Relaxed structures from a DFT study of gaseous Rh(acac)(C2H4)2; name: (acetylacetonato)bis(ethylene)rhodium

They can include metastable forms and fragments. An ion may have rearranged or come apart. Learned potentials proposed many of the starting structures.

The cation of Rh(acac)(C2H4)2 (9 C, 15 H, 2 O and 1 Rh atoms, charge +1, doublet), relaxed in ωB97X-D3(BJ):
27
pbc="F F F"
Rh -0.774 -0.173 -0.609
C 0.701 2.423 2.436
C 0.678 1.275 1.469
O -0.397 1.207 0.761
C 1.76 0.39 1.389
C 1.857 -0.714 0.533
C 3.081 -1.584 0.547
O 0.96 -1.083 -0.315
H -0.162 2.34 3.114
H 0.591 3.366 1.878
H 1.627 2.451 3.023
H 2.602 0.577 2.054
H 3.535 -1.582 -0.456
H 3.819 -1.247 1.284
H 2.783 -2.62 0.77
C -2.312 1.262 -1.341
C -2.896 0.464 -0.386
H -1.87 2.224 -1.064
H -2.486 1.086 -2.407
H -3.55 -0.367 -0.668
H -2.926 0.783 0.66
C -0.811 -1.285 -2.538
C -1.386 -2.083 -1.577
H -1.426 -0.734 -3.255
H 0.256 -1.373 -2.765
H -0.782 -2.815 -1.031
H -2.472 -2.187 -1.506

The anion of Rh(acac)(C2H4)2 (9 C, 15 H, 2 O and 1 Rh atoms, charge -1, doublet), relaxed in ωB97X-D3(BJ):
27
pbc="F F F"
Rh -1.051 0.848 0.747
C 2.898 0.018 -1.494
C 1.53 -0.187 -0.839
O 1.021 0.836 -0.335
C 0.996 -1.506 -0.877
C -0.239 -1.965 -0.353
C -0.563 -3.447 -0.543
O -1.118 -1.311 0.253
H 2.799 0.774 -2.289
H 3.32 -0.904 -1.921
H 3.593 0.423 -0.741
H 1.614 -2.258 -1.373
H -0.721 -3.905 0.446
H -1.51 -3.535 -1.101
H 0.225 -3.998 -1.077
C -1.764 2.565 -0.22
C -2.016 1.432 -1.047
H -0.941 3.249 -0.466
H -2.596 3.05 0.309
H -3.038 1.037 -1.137
H -1.376 1.237 -1.918
C -0.105 0.532 2.617
C -0.386 1.916 2.423
H -0.714 -0.057 3.316
H 0.918 0.158 2.48
H -1.2 2.391 2.988
H 0.424 2.606 2.154
